Relaxed crystal structures

Ti5NiSb3 (P63/mcm), relaxed in r2SCAN:
{"group": "P6_3/mcm", "cell": {"a": 8.15, "c": 5.427}, "sites": [["Ti", "4d", "1/3", "2/3", 0], ["Ti", "6g", 0.259, 0, 0.25], ["Ni", "2b", 0, 0, 0], ["Sb", "6g", 0.6139, 0, 0.25]]}

FeNiSb2 (Pmma), relaxed in r2SCAN:
{"group": "Pmma", "cell": {"a": 5.094, "b": 3.995, "c": 6.937}, "sites": [["Fe", "2a", 0, 0, 0], ["Ni", "2d", 0, 0.5, 0.5], ["Sb", "2e", 0.25, 0, 0.3387], ["Sb", "2f", 0.25, 0.5, 0.8279]]}

VNiSb2 (Pmma), relaxed in r2SCAN:
{"group": "Pmma", "cell": {"a": 5.391, "b": 3.888, "c": 7.242}, "sites": [["V", "2a", 0, 0, 0], ["Ni", "2d", 0, 0.5, 0.5], ["Sb", "2e", 0.25, 0, 0.3409], ["Sb", "2f", 0.25, 0.5, 0.8028]]}

V3NiSb4 (Cmcm), relaxed in r2SCAN:
{"group": "Cmcm", "cell": {"a": 8.523, "b": 13.545, "c": 5.564}, "sites": [["Ni", "4a", 0, 0, 0], ["V", "4b", 0, 0.5, 0], ["V", "8d", 0.25, 0.25, 0], ["Sb", "4c", 0, 0.1679, 0.25], ["Sb", "4c", 0, 0.6773, 0.25], ["Sb", "8g", 0.2638, 0.4295, 0.25]]}

V3NiSb4 (Pma2), relaxed in r2SCAN:
{"group": "Pma2", "cell": {"a": 5.566, "b": 14.657, "c": 3.925}, "sites": [["V", "2a", 0, 0, 0], ["V", "4d", 0.0012, 0.258, 0.4414], ["Ni", "2b", 0, 0.5, 0.9355], ["Sb", "2c", 0.25, 0.1635, 0.9353], ["Sb", "2c", 0.25, 0.4244, 0.4352], ["Sb", "2c", 0.25, 0.6481, 0.9405], ["Sb", "2c", 0.25, 0.9053, 0.5068]]}

VNi3Sb4 (P63/mmc), relaxed in r2SCAN:
{"group": "P6_3/mmc", "cell": {"a": 7.979, "c": 5.241}, "sites": [["V", "2a", 0, 0, 0], ["Ni", "6g", 0.5, 0, 0], ["Sb", "2d", "1/3", "2/3", 0.75], ["Sb", "6h", 0.1744, 0.3488, 0.25]]}

Sr2Mn2NiSb4 (P4mm), relaxed in r2SCAN:
{"group": "P4mm", "cell": {"a": 4.493, "c": 11.26}, "sites": [["Mn", "2c", 0.5, 0, 0], ["Sb", "1a", 0, 0, 0.1471], ["Sb", "1b", 0.5, 0.5, 0.8569], ["Sr", "1b", 0.5, 0.5, 0.2611], ["Sr", "1a", 0, 0, 0.7212], ["Sb", "2c", 0.5, 0, 0.4919], ["Ni", "1a", 0, 0, 0.3794]]}

Ba2Mn2NiSb4 (P4mm), relaxed in r2SCAN:
{"group": "P4mm", "cell": {"a": 4.607, "c": 11.574}, "sites": [["Mn", "2c", 0.5, 0, 0], ["Sb", "1a", 0, 0, 0.1407], ["Sb", "1b", 0.5, 0.5, 0.8654], ["Ba", "1b", 0.5, 0.5, 0.2523], ["Ba", "1a", 0, 0, 0.7161], ["Sb", "2c", 0.5, 0, 0.4835], ["Ni", "1a", 0, 0, 0.3808]]}

Sr2Mn2NiSb4 (P4mm), relaxed in PBE:
{"group": "P4mm", "cell": {"a": 4.482, "c": 11.178}, "sites": [["Mn", "2c", 0.5, 0, 0], ["Sb", "1a", 0, 0, 0.1429], ["Sb", "1b", 0.5, 0.5, 0.8599], ["Sr", "1b", 0.5, 0.5, 0.2573], ["Sr", "1a", 0, 0, 0.7309], ["Sb", "2c", 0.5, 0, 0.4949], ["Ni", "1a", 0, 0, 0.3772]]}

Ba2Mn2NiSb4 (P4mm), relaxed in PBE:
{"group": "P4mm", "cell": {"a": 4.587, "c": 11.512}, "sites": [["Mn", "2c", 0.5, 0, 0], ["Sb", "1a", 0, 0, 0.1374], ["Sb", "1b", 0.5, 0.5, 0.8682], ["Ba", "1b", 0.5, 0.5, 0.2501], ["Ba", "1a", 0, 0, 0.7235], ["Sb", "2c", 0.5, 0, 0.4859], ["Ni", "1a", 0, 0, 0.3769]]}

Ca2Mn2NiSb4 (P4mm), relaxed in PBE:
{"group": "P4mm", "cell": {"a": 4.39, "c": 10.87}, "sites": [["Mn", "2c", 0.5, 0, 0], ["Sb", "1a", 0, 0, 0.1481], ["Sb", "1b", 0.5, 0.5, 0.852], ["Ca", "1b", 0.5, 0.5, 0.2656], ["Ca", "1a", 0, 0, 0.7401], ["Sb", "2c", 0.5, 0, 0.5061], ["Ni", "1a", 0, 0, 0.3814]]}
